Relaxed point defects in Li8TaNb7O24 (R3)

Each is one defect in a periodic cell, named by the atoms that it adds and removes. Nearby atoms may have rearranged, and its site needn't be the most stable one. Unless it was free, the lattice is the bulk crystal's, which may come from another functional.

Bi in place of one Nb atom (BiLi16Nb13O48Ta2, charge +1, atomic moments summing to 0.9 μB), loosely relaxed in r2SCAN:
80
Lattice="-5.1373 -8.8981 0 -10.2746 0 0 0 -5.9321 -9.249" pbc="T T T"
Li -7.73 -10.351 -9.24
Li -10.361 -6.001 -8.961
O -2.111 -5.874 -8.811
O -6.795 -12.036 -8.689
O -9.309 -13.16 -8.632
O -11.964 -12.072 -8.575
O -4.422 -10.355 -8.567
O -9.621 -10.338 -8.563
O -4.294 -7.568 -8.608
O -6.967 -5.916 -8.631
O -14.415 -13.298 -8.537
O -6.641 -8.823 -8.513
O -9.314 -7.641 -8.526
O -11.761 -8.655 -8.433
Nb -5.149 -11.879 -7.762
Ta -10.312 -11.875 -7.668
Nb -2.662 -7.337 -7.73
Nb -7.657 -7.368 -7.64
Li -7.914 -13.342 -7.113
Li -10.138 -9.07 -7.136
Li -12.825 -13.338 -7.009
Li -5.155 -8.985 -6.976
O -11.073 -6.299 -6.935
O -0.978 -4.791 -6.594
O -13.865 -11.765 -6.26
O -8.743 -11.775 -6.289
O -11.174 -10.581 -6.29
O -8.338 -8.906 -6.252
O -3.172 -8.81 -6.292
O -5.788 -4.419 -6.295
O -6.051 -10.838 -6.232
O -6.026 -7.38 -6.236
O -8.306 -6.114 -6.247
O -3.432 -6.14 -6.229
Nb -12.865 -10.392 -5.401
Nb -5.134 -5.961 -5.362
Nb -7.739 -10.448 -5.344
Bi -10.048 -5.935 -5.027
Li -10.277 -11.907 -4.697
Li -7.528 -7.53 -4.698
Li -5.142 -11.656 -4.555
Li -2.69 -7.417 -4.496
O -11.878 -8.981 -4.072
O -14.35 -10.17 -3.951
O -6.749 -9.195 -3.975
O -6.756 -5.765 -3.979
O -9.28 -10.37 -3.944
O -9.314 -7.546 -3.857
O -4.514 -7.341 -3.911
O -4.26 -4.642 -3.93
O -9.375 -4.32 -3.867
O -1.869 -2.986 -3.933
O -6.979 -2.846 -3.937
O -11.9 -5.909 -3.776
Nb -10.28 -8.996 -3.059
Ta -5.146 -8.894 -2.991
Nb -2.609 -4.453 -3.002
Nb -7.631 -4.388 -3.026
Li -12.89 -10.367 -2.38
Li -5.117 -5.949 -2.381
Li -2.563 -1.512 -2.314
Li -10.388 -5.915 -1.966
O -13.85 -8.783 -1.661
O -8.738 -8.804 -1.654
O -11.197 -7.652 -1.657
O -6.08 -7.56 -1.741
O -8.479 -5.809 -1.693
O -5.857 -1.467 -1.678
O -3.282 -5.898 -1.594
O -6.134 -4.36 -1.624
O -3.481 -3.16 -1.581
O -8.562 -3.092 -1.579
O -0.666 -1.41 -1.627
O -11.312 -4.285 -1.533
Nb -7.763 -7.373 -0.864
Nb -12.858 -7.439 -0.739
Nb -5.19 -2.965 -0.723
Nb -10.24 -2.944 -0.724
Li -10.258 -8.847 -0.107
Li -12.809 -4.424 -0.027

Bi in place of one Nb atom (BiLi16Nb13O48Ta2, charge +3, atomic moments summing to 0.8 μB), loosely relaxed in r2SCAN:
80
Lattice="-5.1373 -8.8981 0 -10.2746 0 0 0 -5.9321 -9.249" pbc="T T T"
Li -7.757 -10.413 -9.207
Li -0.037 -5.923 -9.234
O -4.386 -7.523 -8.667
O -2.009 -5.921 -8.717
O -9.305 -13.153 -8.645
O -11.926 -12.066 -8.618
O -6.764 -12.113 -8.555
O -9.648 -10.346 -8.588
O -4.372 -10.259 -8.629
O -6.712 -8.806 -8.567
O -7.043 -5.901 -8.574
O -14.425 -13.232 -8.528
O -11.86 -8.735 -8.541
O -9.42 -7.606 -8.507
Nb -5.072 -11.734 -7.786
Nb -2.732 -7.427 -7.814
Nb -7.699 -7.428 -7.676
Ta -10.304 -11.87 -7.641
Li -7.862 -13.367 -7.183
Li -10.186 -9.026 -7.124
Li -12.863 -13.344 -7
Li -5.201 -8.928 -6.841
O -11.227 -6.701 -6.58
O -0.917 -5.347 -6.569
O -8.716 -11.786 -6.299
O -13.882 -11.739 -6.262
O -6.033 -10.763 -6.256
O -11.164 -10.569 -6.292
O -8.367 -8.897 -6.269
O -3.195 -8.807 -6.311
O -3.499 -6.148 -6.321
O -5.822 -4.384 -6.282
O -6.127 -7.319 -6.246
O -8.476 -6.077 -6.226
Nb -12.846 -10.377 -5.395
Nb -7.747 -10.432 -5.368
Nb -5.142 -5.931 -5.388
Bi -9.924 -5.897 -4.817
Li -10.263 -11.899 -4.685
Li -7.486 -7.542 -4.696
Li -2.692 -7.406 -4.624
Li -5.133 -11.58 -4.549
O -11.839 -8.942 -4.119
O -6.732 -9.195 -3.994
O -4.523 -7.329 -3.95
O -11.832 -5.882 -3.967
O -6.783 -5.751 -3.977
O -4.219 -4.66 -3.956
O -1.858 -2.989 -3.982
O -9.263 -10.33 -3.946
O -14.306 -10.136 -3.944
O -6.97 -2.832 -3.931
O -9.268 -7.534 -3.84
O -9.367 -4.239 -3.828
Nb -10.309 -9.003 -3.041
Ta -5.139 -8.867 -3.013
Nb -7.553 -4.365 -2.971
Nb -2.569 -4.438 -3.031
Li -12.948 -10.365 -2.363
Li -7.679 -10.365 -2.379
Li -5.078 -5.966 -2.395
O -6.037 -7.582 -1.696
O -3.232 -5.894 -1.654
O -3.502 -3.127 -1.684
O -5.912 -1.459 -1.723
O -0.665 -1.413 -1.67
O -13.872 -8.778 -1.637
O -8.714 -8.8 -1.648
O -11.194 -7.658 -1.638
O -8.396 -5.827 -1.644
O -6.09 -4.376 -1.609
O -11.303 -4.286 -1.59
O -8.565 -3.101 -1.573
Li -10.311 -5.932 -1.456
Nb -7.727 -7.408 -0.819
Nb -5.157 -2.916 -0.774
Nb -12.867 -7.434 -0.735
Nb -10.256 -2.925 -0.741
Li -12.752 -4.45 -0.068
Li -10.321 -8.786 -0.048

In in place of one Ta atom (InLi16Nb14O48Ta, charge -2), loosely relaxed in r2SCAN:
80
Lattice="-5.1373 -8.8981 0 -10.2746 0 0 0 -5.9321 -9.249" pbc="T T T"
O -9.194 -13.357 -8.601
O -14.473 -13.255 -8.575
O -12.113 -12.055 -8.597
O -6.81 -12.015 -8.585
O -4.455 -10.325 -8.582
O -9.526 -10.184 -8.604
O -11.875 -8.788 -8.581
O -6.712 -8.773 -8.581
O -4.238 -7.595 -8.588
O -9.378 -7.536 -8.581
O -6.999 -5.891 -8.583
O -1.837 -5.904 -8.576
Nb -5.139 -11.877 -7.705
Nb -7.718 -7.401 -7.704
Nb -2.553 -7.409 -7.704
In -10.275 -11.867 -7.647
Li -12.823 -13.305 -7.021
Li -7.751 -13.35 -7.018
Li -10.252 -8.937 -7.024
Li -5.137 -8.902 -6.996
O -13.848 -11.743 -6.25
O -6.007 -10.549 -6.26
O -8.387 -8.83 -6.253
O -3.275 -8.824 -6.26
O -11.251 -7.306 -6.27
O -6.13 -7.32 -6.265
O -8.596 -6.096 -6.268
O -0.702 -4.398 -6.271
O -8.631 -11.763 -6.202
O -11.182 -10.484 -6.208
O -3.452 -6.118 -6.247
O -5.875 -4.436 -6.198
Nb -12.862 -10.362 -5.376
Nb -7.681 -10.367 -5.375
Nb -5.143 -5.958 -5.376
Nb -10.277 -5.93 -5.394
Li -10.275 -11.865 -4.746
Li -5.112 -11.816 -4.666
Li -7.678 -7.454 -4.662
Li -2.619 -7.419 -4.659
O -9.294 -10.272 -3.954
O -9.585 -7.358 -3.962
O -11.85 -5.816 -3.958
O -9.382 -4.623 -3.966
O -4.243 -4.614 -3.958
O -7.009 -2.913 -3.961
O -14.403 -10.224 -3.916
O -11.96 -9.054 -3.929
O -6.793 -9.112 -3.917
O -4.5 -7.358 -3.918
O -6.729 -5.829 -3.927
O -1.854 -2.912 -3.928
Nb -10.266 -8.904 -3.079
Nb -7.701 -4.438 -3.078
Nb -2.578 -4.445 -3.079
Ta -5.138 -8.899 -2.947
Li -7.65 -10.379 -2.381
Li -12.872 -10.33 -2.383
Li -5.165 -5.985 -2.381
Li -10.277 -5.933 -2.398
O -8.683 -8.801 -1.689
O -3.284 -5.879 -1.691
O -8.584 -3.113 -1.689
O -13.849 -8.745 -1.618
O -11.148 -7.586 -1.644
O -6.054 -7.615 -1.616
O -8.409 -5.86 -1.648
O -11.268 -4.352 -1.642
O -6.127 -4.33 -1.641
O -3.461 -3.144 -1.64
O -5.825 -1.425 -1.64
O -0.659 -1.427 -1.617
Nb -5.14 -2.963 -0.756
Nb -7.806 -7.408 -0.714
Nb -12.791 -7.328 -0.714
Nb -10.228 -3.051 -0.716
Li -10.256 -8.89 -0.054
Li -5.136 -8.9 -0.104
Li -7.719 -4.437 -0.052
Li -2.568 -4.464 -0.046

In in place of one Ta atom (InLi16Nb14O48Ta, atomic moments summing to 1.7 μB), loosely relaxed in r2SCAN:
80
Lattice="-5.1373 -8.8981 0 -10.2746 0 0 0 -5.9321 -9.249" pbc="T T T"
O -9.214 -13.346 -8.566
O -14.383 -13.214 -8.565
O -12.106 -12.027 -8.573
O -6.785 -12.03 -8.597
O -4.443 -10.309 -8.584
O -9.512 -10.205 -8.576
O -11.869 -8.766 -8.593
O -6.706 -8.792 -8.584
O -9.38 -7.634 -8.579
O -4.254 -7.59 -8.59
O -7.024 -5.899 -8.595
O -1.9 -5.862 -8.576
Nb -5.138 -11.833 -7.689
Nb -7.679 -7.423 -7.689
Nb -2.584 -7.426 -7.695
In -10.273 -11.869 -7.525
Li -12.857 -13.365 -6.976
Li -7.699 -13.349 -6.996
Li -10.279 -8.889 -6.986
Li -5.13 -8.9 -6.996
O -13.796 -11.731 -6.278
O -5.993 -10.558 -6.26
O -8.394 -8.873 -6.276
O -3.27 -8.813 -6.262
O -11.277 -7.282 -6.279
O -6.138 -7.327 -6.267
O -8.604 -6.136 -6.274
O -3.482 -6.091 -6.27
O -0.662 -4.387 -6.282
O -8.617 -11.791 -6.188
O -11.156 -10.468 -6.186
O -5.905 -4.433 -6.188
Nb -12.851 -10.351 -5.367
Nb -7.679 -10.382 -5.37
Nb -5.151 -5.954 -5.372
Nb -10.279 -5.93 -5.393
Li -10.276 -11.861 -4.688
Li -5.119 -11.847 -4.666
Li -7.703 -7.431 -4.665
Li -2.591 -7.407 -4.666
O -9.284 -10.264 -3.952
O -9.595 -7.356 -3.958
O -11.848 -5.808 -3.96
O -9.38 -4.631 -3.964
O -4.245 -4.622 -3.957
O -14.417 -10.238 -3.933
O -11.967 -9.05 -3.915
O -6.803 -9.088 -3.935
O -4.48 -7.36 -3.933
O -6.729 -5.836 -3.92
O -7.018 -2.905 -3.949
O -1.85 -2.905 -3.911
Nb -10.267 -8.904 -3.083
Nb -7.703 -4.438 -3.086
Nb -2.581 -4.446 -3.086
Ta -5.143 -8.898 -3.034
Li -12.851 -10.363 -2.391
Li -7.691 -10.385 -2.387
Li -5.157 -5.951 -2.386
Li -10.275 -5.933 -2.419
O -8.676 -8.78 -1.684
O -3.273 -5.903 -1.694
O -8.612 -3.118 -1.688
O -13.866 -8.796 -1.632
O -11.148 -7.565 -1.611
O -6.01 -7.609 -1.627
O -8.42 -5.862 -1.616
O -11.254 -4.368 -1.611
O -6.14 -4.327 -1.64
O -3.456 -3.159 -1.637
O -5.817 -1.414 -1.64
O -0.692 -1.396 -1.636
Nb -12.85 -7.415 -0.794
Nb -7.72 -7.41 -0.781
Nb -10.276 -2.966 -0.793
Nb -5.141 -2.962 -0.767
Li -10.274 -8.903 -0.069
Li -5.142 -8.894 -0.07
Li -7.69 -4.447 -0.072
Li -2.582 -4.427 -0.065

In in place of one Ta atom (InLi16Nb14O48Ta, charge +2, atomic moments summing to 1.7 μB), loosely relaxed in r2SCAN:
80
Lattice="-5.1373 -8.8981 0 -10.2746 0 0 0 -5.9321 -9.249" pbc="T T T"
Li -5.179 -14.636 -9.184
O -10.901 -11.268 -9.219
O -9.871 -10.524 -8.834
O -9.191 -13.328 -8.605
O -6.729 -12.061 -8.597
O -4.432 -10.284 -8.578
O -11.826 -8.766 -8.617
O -6.754 -8.793 -8.59
O -9.391 -7.57 -8.595
O -4.259 -7.594 -8.585
O -7.03 -5.843 -8.556
O -14.225 -13.129 -8.537
O -1.847 -5.901 -8.55
Nb -5.111 -11.791 -7.667
Nb -2.584 -7.424 -7.697
Nb -7.636 -7.417 -7.631
In -10.151 -12.148 -7.23
Li -5.097 -8.914 -6.981
Li -2.446 -4.528 -7.027
Li -10.375 -8.885 -6.848
Li -7.908 -4.56 -6.8
O -8.458 -8.979 -6.407
O -11.206 -10.59 -6.299
O -5.982 -10.556 -6.256
O -3.245 -8.842 -6.273
O -3.525 -6.106 -6.282
O -0.616 -4.423 -6.306
O -13.835 -11.755 -6.227
O -6.162 -7.392 -6.248
O -11.324 -7.3 -6.246
O -8.642 -6.249 -6.226
O -8.463 -11.909 -6.106
O -6.091 -4.593 -6.145
Nb -12.857 -10.377 -5.363
Nb -7.675 -10.365 -5.382
Nb -10.332 -5.945 -5.352
Nb -5.148 -6.014 -5.318
Li -2.573 -7.463 -4.694
Li -15.379 -11.848 -4.639
Li -7.776 -7.38 -4.623
Li -5.179 -2.95 -4.32
O -9.273 -10.254 -3.955
O -11.94 -9.091 -3.959
O -6.846 -9.036 -4.017
O -11.892 -5.845 -3.956
O -9.401 -4.648 -3.951
O -14.461 -10.197 -3.948
O -9.614 -7.35 -3.916
O -4.437 -7.347 -3.917
O -6.749 -5.872 -3.886
O -4.303 -4.648 -3.927
O -7.07 -2.908 -3.905
O -1.85 -2.93 -3.879
Nb -10.273 -8.894 -3.058
Ta -5.226 -8.847 -3.089
Nb -7.733 -4.493 -3.064
Nb -2.606 -4.469 -3.095
Li -12.851 -10.428 -2.474
Li -7.799 -10.409 -2.416
Li -10.273 -5.943 -2.359
Li -5.179 -5.937 -2.274
O -13.875 -8.866 -1.688
O -8.696 -8.803 -1.671
O -11.233 -4.219 -1.733
O -3.51 -3.161 -1.666
O -5.857 -1.415 -1.651
O -0.797 -1.356 -1.741
O -11.173 -7.596 -1.579
O -6.007 -7.649 -1.619
O -8.391 -5.846 -1.592
O -6.151 -4.31 -1.63
O -8.644 -3.128 -1.619
O -3.13 -5.859 -1.536
Nb -12.916 -7.565 -0.822
Nb -5.171 -2.93 -0.758
Nb -10.253 -2.672 -0.762
Nb -7.791 -7.438 -0.711
Li -7.554 -4.508 -0.175
Li -2.665 -4.255 -0.197
Li -10.26 -8.868 -0.053

In in place of one Ta atom (InLi16Nb14O48Ta, charge +4), loosely relaxed in r2SCAN:
80
Lattice="-5.1373 -8.8981 0 -10.2746 0 0 0 -5.9321 -9.249" pbc="T T T"
Li -5.196 -14.536 -9.094
O -9.987 -10.572 -8.934
O -9.256 -13.315 -8.642
O -14.216 -13.087 -8.556
O -6.75 -12.075 -8.598
O -11.813 -8.756 -8.623
O -6.771 -8.771 -8.607
O -4.257 -7.6 -8.59
O -9.375 -7.381 -8.554
O -4.473 -10.261 -8.542
O -1.885 -5.883 -8.544
O -7.021 -5.815 -8.537
Nb -5.141 -11.796 -7.657
Nb -2.606 -7.424 -7.685
Nb -7.58 -7.397 -7.583
In -10.142 -12.05 -7.294
Li -5.087 -8.937 -6.966
Li -2.447 -4.526 -7.003
Li -7.872 -4.549 -6.796
Li -10.375 -8.886 -6.652
O -8.448 -9.004 -6.446
O -3.244 -8.836 -6.274
O -6.124 -7.386 -6.253
O -3.528 -6.085 -6.299
O -0.598 -4.427 -6.32
O -13.809 -11.76 -6.25
O -11.182 -10.582 -6.248
O -5.977 -10.578 -6.227
O -11.332 -7.282 -6.239
O -8.609 -6.248 -6.179
O -6.035 -4.536 -6.198
O -8.478 -11.909 -6.127
Nb -7.683 -10.381 -5.375
Nb -12.88 -10.38 -5.35
Nb -5.15 -5.968 -5.339
Nb -10.317 -5.947 -5.348
Li -2.572 -7.451 -4.67
Li -7.776 -7.373 -4.567
Li -10.274 -2.958 -4.577
Li -5.222 -2.936 -4.448
O -9.271 -10.284 -3.974
O -14.448 -10.199 -3.958
O -11.94 -9.095 -3.96
O -6.837 -9.039 -4.021
O -4.328 -4.621 -3.953
O -9.63 -7.383 -3.923
O -4.458 -7.328 -3.919
O -11.884 -5.826 -3.935
O -6.751 -5.836 -3.911
O -9.43 -4.66 -3.914
O -7.096 -2.896 -3.885
O -1.86 -2.948 -3.829
Nb -10.264 -8.949 -3.057
Ta -5.214 -8.846 -3.093
Nb -2.68 -4.49 -3.106
Nb -7.748 -4.484 -3.047
Li -12.842 -10.439 -2.454
Li -10.186 -6.109 -2.493
Li -2.632 -1.564 -2.392
Li -5.223 -5.958 -2.284
O -0.771 -1.403 -1.752
O -13.867 -8.879 -1.693
O -8.677 -8.835 -1.68
O -5.848 -1.436 -1.651
O -5.996 -7.665 -1.606
O -11.16 -7.634 -1.59
O -8.376 -5.907 -1.636
O -11.164 -4.29 -1.576
O -6.164 -4.33 -1.621
O -8.66 -3.161 -1.555
O -3.474 -3.212 -1.619
O -3.088 -5.864 -1.543
Nb -12.911 -7.592 -0.816
Nb -5.183 -2.954 -0.75
Nb -7.762 -7.474 -0.738
O -10.909 -5.231 -0.573
Nb -10.176 -2.531 -0.611
Li -7.582 -4.514 -0.174
Li -10.27 -8.899 -0.058
Li -2.74 -4.253 -0.1

In in place of one Ta atom (InLi16Nb14O48Ta, charge -1, atomic moments summing to 0.8 μB), loosely relaxed in r2SCAN:
80
Lattice="-5.1373 -8.8981 0 -10.2746 0 0 0 -5.9321 -9.249" pbc="T T T"
O -14.448 -13.254 -8.563
O -9.184 -13.321 -8.608
O -12.085 -12.066 -8.613
O -6.789 -12.022 -8.597
O -4.444 -10.322 -8.58
O -9.472 -10.184 -8.575
O -11.847 -8.787 -8.589
O -6.697 -8.788 -8.58
O -9.378 -7.65 -8.582
O -4.234 -7.592 -8.589
O -7.018 -5.918 -8.593
O -1.84 -5.905 -8.582
Nb -5.131 -11.868 -7.699
Nb -7.681 -7.424 -7.685
Nb -2.552 -7.414 -7.706
In -10.298 -11.908 -7.575
Li -12.856 -13.319 -7.01
Li -7.736 -13.345 -7.023
Li -10.298 -8.916 -6.963
Li -5.123 -8.915 -6.993
O -6.011 -10.56 -6.26
O -8.406 -8.866 -6.272
O -3.264 -8.821 -6.261
O -11.264 -7.295 -6.266
O -6.137 -7.335 -6.265
O -8.608 -6.125 -6.281
O -3.465 -6.115 -6.266
O -0.699 -4.398 -6.27
O -8.634 -11.768 -6.196
O -13.852 -11.742 -6.241
O -11.199 -10.501 -6.205
O -5.905 -4.456 -6.187
Nb -12.874 -10.361 -5.362
Nb -7.678 -10.381 -5.365
Nb -5.141 -5.962 -5.379
Nb -10.278 -5.924 -5.389
Li -10.283 -11.856 -4.72
Li -5.116 -11.824 -4.664
Li -7.697 -7.444 -4.657
Li -2.591 -7.416 -4.666
O -9.29 -10.27 -3.95
O -9.589 -7.355 -3.957
O -11.849 -5.812 -3.951
O -9.38 -4.626 -3.965
O -4.244 -4.61 -3.972
O -14.42 -10.213 -3.911
O -11.957 -9.058 -3.933
O -6.785 -9.092 -3.936
O -4.469 -7.334 -3.929
O -6.726 -5.828 -3.933
O -7.02 -2.906 -3.946
O -1.856 -2.915 -3.915
Nb -10.268 -8.901 -3.075
Nb -2.588 -4.452 -3.077
Nb -7.702 -4.442 -3.08
Ta -5.132 -8.848 -2.994
Li -7.696 -10.365 -2.406
Li -12.868 -10.327 -2.375
Li -5.165 -5.963 -2.37
Li -10.268 -5.944 -2.407
O -8.688 -8.789 -1.681
O -3.278 -5.87 -1.685
O -6.12 -4.316 -1.653
O -8.608 -3.112 -1.677
O -0.71 -1.4 -1.65
O -13.874 -8.753 -1.62
O -11.16 -7.594 -1.647
O -6.047 -7.618 -1.634
O -8.406 -5.84 -1.635
O -11.231 -4.361 -1.621
O -3.442 -3.148 -1.637
O -5.819 -1.429 -1.641
Nb -5.123 -2.959 -0.759
Nb -10.286 -2.938 -0.808
Nb -7.794 -7.402 -0.725
Nb -12.804 -7.338 -0.725
Li -10.257 -8.887 -0.058
Li -5.13 -8.893 -0.089
Li -7.655 -4.446 -0.079
Li -2.563 -4.458 -0.032

In in place of one Ta atom (InLi16Nb14O48Ta, charge +1, atomic moments summing to 0.8 μB), loosely relaxed in r2SCAN:
80
Lattice="-5.1373 -8.8981 0 -10.2746 0 0 0 -5.9321 -9.249" pbc="T T T"
Li -5.149 -14.732 -9.24
O -10.157 -10.699 -8.878
O -11.354 -11.38 -8.845
O -9.169 -13.364 -8.593
O -6.708 -12.046 -8.598
O -4.398 -10.28 -8.59
O -6.713 -8.79 -8.587
O -11.84 -8.74 -8.613
O -9.378 -7.656 -8.613
O -4.245 -7.583 -8.586
O -7.027 -5.841 -8.561
O -14.208 -13.121 -8.534
O -1.811 -5.891 -8.539
Nb -5.084 -11.786 -7.678
Nb -7.703 -7.426 -7.7
Nb -2.574 -7.406 -7.691
In -10.149 -12.192 -7.212
Li -5.1 -8.882 -6.998
Li -2.424 -4.521 -7.03
Li -10.361 -8.886 -6.866
Li -7.878 -4.554 -6.813
O -8.453 -8.944 -6.386
O -5.961 -10.524 -6.277
O -3.231 -8.831 -6.261
O -6.159 -7.372 -6.254
O -3.523 -6.085 -6.284
O -0.596 -4.399 -6.302
O -8.434 -11.868 -6.192
O -13.8 -11.737 -6.237
O -11.145 -10.586 -6.182
O -11.309 -7.293 -6.241
O -8.633 -6.23 -6.248
O -6.096 -4.578 -6.104
Nb -7.658 -10.356 -5.405
Nb -10.31 -5.934 -5.358
Nb -12.834 -10.364 -5.342
Nb -5.156 -6.039 -5.324
Li -7.761 -7.39 -4.672
Li -2.566 -7.44 -4.683
Li -15.368 -11.831 -4.649
Li -5.206 -2.931 -4.341
O -9.274 -10.232 -3.973
O -6.826 -9.026 -4.019
O -11.885 -5.818 -3.984
O -9.384 -4.637 -3.958
O -14.445 -10.202 -3.929
O -11.943 -9.059 -3.929
O -9.601 -7.334 -3.923
O -4.437 -7.347 -3.917
O -6.745 -5.884 -3.863
O -4.291 -4.623 -3.949
O -7.079 -2.897 -3.859
O -1.872 -2.873 -3.948
Nb -10.257 -8.883 -3.06
Ta -5.22 -8.852 -3.061
Nb -2.587 -4.423 -3.128
Nb -7.726 -4.496 -3.043
Li -12.859 -10.447 -2.421
Li -7.772 -10.389 -2.443
Li -10.298 -5.908 -2.321
Li -5.155 -5.939 -2.297
O -11.281 -4.206 -1.792
O -13.848 -8.847 -1.674
O -8.672 -8.798 -1.681
O -3.491 -3.144 -1.678
O -0.775 -1.367 -1.732
O -11.147 -7.574 -1.574
O -5.997 -7.648 -1.609
O -8.39 -5.853 -1.577
O -3.182 -5.878 -1.607
O -6.126 -4.314 -1.623
O -8.632 -3.191 -1.553
O -5.836 -1.404 -1.644
Nb -12.9 -7.519 -0.831
Nb -5.148 -2.926 -0.758
Nb -10.352 -2.844 -0.848
Nb -7.783 -7.44 -0.69
Li -7.521 -4.485 -0.188
Li -2.631 -4.299 -0.231
Li -10.267 -8.873 -0.059

In in place of one Ta atom (InLi16Nb14O48Ta, charge +3, atomic moments summing to 0.9 μB), loosely relaxed in r2SCAN:
80
Lattice="-5.1373 -8.8981 0 -10.2746 0 0 0 -5.9321 -9.249" pbc="T T T"
Li -10.301 -5.946 -8.796
O -9.574 -12.943 -8.676
O -9.713 -10.694 -8.682
O -14.29 -13.176 -8.557
O -6.761 -12.062 -8.622
O -4.409 -10.289 -8.591
O -6.743 -8.841 -8.581
O -11.902 -8.707 -8.621
O -9.422 -7.724 -8.558
O -4.326 -7.535 -8.592
O -7.1 -5.901 -8.609
O -2.004 -5.794 -8.546
Nb -5.115 -11.791 -7.689
Nb -7.694 -7.463 -7.674
Nb -2.673 -7.433 -7.672
Li -5.164 -8.898 -6.969
Li -10.33 -8.707 -6.923
Li -7.907 -4.585 -6.893
Li -2.373 -4.558 -6.934
In -10.176 -11.879 -6.751
O -8.447 -8.988 -6.352
O -13.763 -11.731 -6.318
O -5.937 -10.553 -6.256
O -11.274 -10.266 -6.315
O -3.325 -8.774 -6.263
O -6.199 -7.38 -6.254
O -11.367 -7.204 -6.293
O -8.669 -6.257 -6.277
O -3.564 -6.036 -6.321
O -6.104 -4.611 -6.266
O -0.563 -4.39 -6.307
O -8.29 -11.927 -6.13
Nb -12.915 -10.337 -5.363
Nb -5.19 -6.012 -5.353
Nb -7.614 -10.346 -5.344
Nb -10.311 -5.937 -5.342
Li -5.133 -11.895 -4.683
Li -7.754 -7.394 -4.66
Li -2.582 -7.404 -4.672
O -14.473 -10.279 -3.989
O -9.288 -10.257 -3.954
O -6.838 -9.038 -3.967
O -4.456 -7.396 -3.974
O -9.416 -4.632 -3.954
O -7.058 -2.898 -3.955
O -11.976 -9.054 -3.947
O -9.604 -7.345 -3.937
O -11.863 -5.833 -3.94
O -6.745 -5.847 -3.923
O -4.26 -4.665 -3.939
O -1.829 -2.893 -3.866
Li -5.153 -2.979 -3.567
Nb -10.296 -8.882 -3.086
Ta -5.161 -8.919 -3.121
Nb -7.743 -4.474 -3.088
Nb -2.554 -4.438 -3.084
Li -7.791 -10.388 -2.388
Li -10.324 -5.95 -2.368
Li -5.101 -5.871 -2.385
Li -7.699 -1.577 -2.427
O -13.875 -8.925 -1.749
O -5.927 -7.592 -1.702
O -6.13 -4.274 -1.7
O -3.546 -3.156 -1.695
O -5.832 -1.454 -1.702
O -0.764 -1.374 -1.712
O -8.711 -8.735 -1.619
O -11.225 -7.638 -1.595
O -8.304 -5.899 -1.645
O -3.198 -5.904 -1.569
O -11.332 -4.302 -1.589
O -8.669 -3.199 -1.612
Nb -12.985 -7.589 -0.86
Nb -7.549 -7.469 -0.826
Nb -10.36 -2.846 -0.82
Nb -5.181 -2.941 -0.713
Li -7.617 -4.489 -0.17
Li -2.66 -4.272 -0.235
Li -10.371 -8.887 -0.148
O -10.04 -5.903 -0.123

Rh in place of one Ta atom (Li16Nb14O48RhTa, charge -2), loosely relaxed in r2SCAN:
80
Lattice="-5.1373 -8.8981 0 -10.2746 0 0 0 -5.9321 -9.249" pbc="T T T"
O -14.432 -13.232 -8.565
O -9.252 -13.189 -8.643
O -11.952 -12.089 -8.629
O -6.784 -12.021 -8.591
O -9.63 -10.297 -8.63
O -4.436 -10.32 -8.573
O -11.885 -8.761 -8.586
O -6.718 -8.794 -8.572
O -9.38 -7.581 -8.569
O -4.255 -7.58 -8.578
O -7.017 -5.913 -8.591
O -1.88 -5.88 -8.566
Nb -5.134 -11.857 -7.688
Nb -7.705 -7.418 -7.69
Nb -2.579 -7.412 -7.683
Rh -10.275 -11.858 -7.524
Li -12.777 -13.294 -7.026
Li -7.785 -13.318 -7.012
Li -10.268 -8.983 -7.019
Li -5.139 -8.903 -6.982
O -8.668 -11.674 -6.3
O -11.239 -10.571 -6.294
O -6.004 -10.558 -6.256
O -3.269 -8.822 -6.263
O -11.241 -7.309 -6.272
O -6.14 -7.32 -6.262
O -8.598 -6.086 -6.269
O -5.765 -4.455 -6.314
O -0.708 -4.406 -6.274
O -13.85 -11.756 -6.244
O -8.395 -8.824 -6.244
O -3.441 -6.118 -6.238
Nb -12.87 -10.372 -5.363
Nb -7.688 -10.361 -5.365
Nb -5.141 -5.958 -5.363
Nb -10.277 -5.93 -5.394
Li -10.275 -11.86 -4.764
Li -5.12 -11.81 -4.657
Li -7.673 -7.448 -4.656
Li -2.618 -7.424 -4.658
O -9.294 -10.275 -3.959
O -11.931 -9.073 -3.978
O -9.578 -7.359 -3.955
O -11.855 -5.819 -3.952
O -6.72 -5.793 -3.975
O -9.383 -4.618 -3.961
O -4.246 -4.608 -3.965
O -7.004 -2.913 -3.967
O -1.883 -2.925 -3.971
O -14.407 -10.228 -3.916
O -6.79 -9.103 -3.925
O -4.488 -7.368 -3.928
Nb -10.264 -8.897 -3.069
Nb -2.577 -4.452 -3.069
Nb -7.713 -4.434 -3.063
Ta -5.138 -8.895 -2.932
Li -7.645 -10.372 -2.365
Li -12.884 -10.332 -2.365
Li -5.161 -5.989 -2.365
Li -10.277 -5.934 -2.357
O -8.71 -8.811 -1.651
O -11.172 -7.615 -1.673
O -8.369 -5.868 -1.682
O -3.279 -5.847 -1.65
O -11.279 -4.32 -1.67
O -6.103 -4.333 -1.654
O -8.563 -3.138 -1.65
O -3.468 -3.12 -1.653
O -5.84 -1.443 -1.653
O -13.837 -8.734 -1.632
O -6.064 -7.613 -1.63
O -0.646 -1.439 -1.628
Nb -5.139 -2.964 -0.762
Nb -7.822 -7.411 -0.68
Nb -12.787 -7.316 -0.685
Nb -10.226 -3.065 -0.682
Li -5.139 -8.899 -0.09
Li -10.287 -8.85 -0.036
Li -12.792 -4.465 -0.02
Li -7.741 -4.481 -0.028
